Crystal record: RaGaAs (P3m1)

The starting structure is a guess, made by putting other elements into a known structure and scaling its cell.

Structure relaxed by HSE06 in our DFT code. Also run on that structure: the hybrid HISS (our DFT code). Relaxed separately: r2SCAN (our DFT code) and the machine-learned potential PET-MAD-S 1.6.

Computing times, on virtual CPUs of a shared AMD EPYC server
Method | k-points | One run
HSE06 (our DFT code) | 7×7×5 | 1.7 min on 2 CPUs
HSE06 (VASP) | 4×4×3 | not given
r2SCAN (our DFT code) | 7×7×5 | 33 s on 1 CPU
HISS (our DFT code) | 4×4×3 | 53 s on 1 CPU
PET-MAD-S 1.6 | n/a | under 1 s on 1 CPU
One run is the wall time to compute the 3-atom cell from scratch, at fixed geometry with those k-points, plus any analysis of its bands, orbitals and charges, which differs between methods. Semilocal runs correct the energies, forces and stresses of HSE06 (VASP) and HISS (our DFT code) for a coarse k-mesh, and a single run's time leaves them out.

Spin-orbit coupling is left out of the properties listed below, though the crystal holds Ra. HISS is a doubly range-separated hybrid on PBE, with exact exchange only at middle range.

The crystal is trigonal (P3m1). Its primitive cell in JSON:
{"lattice_angstrom": [[4.3908, 0.0, 0.0], [-2.1954, -3.8025, 0.0], [0.0, 0.0, -5.4853]], "species": ["Ga", "As", "Ra"], "fractional": [[0.6667, 0.3333, 0.5953], [0.3333, 0.6667, 0.42], [0.0, 0.0, 0.007]]}

Band gap (eV): HSE06 gives 0.59, r2SCAN gives 0.35, HISS gives 0.69
Formation energy (eV/atom): HSE06 gives −0.703, r2SCAN gives −0.760, PET-MAD-S 1.6 gives −0.668
Volume per atom (Å³): HSE06 gives 30.53, r2SCAN gives 30.57, PET-MAD-S 1.6 gives 30.67
Bulk modulus (GPa): PET-MAD-S 1.6 gives 39
Harmonic-mean electron mass (m_e): r2SCAN gives 0.332, HISS gives 0.322
Harmonic-mean hole mass (m_e): r2SCAN gives 0.33, HISS gives 0.24
Shear modulus (GPa): PET-MAD-S 1.6 gives 13
Debye temperature from elasticity (K): PET-MAD-S 1.6 gives 147

In HSE06 the gap is indirect. PBEsol in our DFT code disagrees on the Debye temperature from elasticity, giving 189 K.

At 0 K, PBEsol in our DFT code finds no imaginary vibration at the zone centre.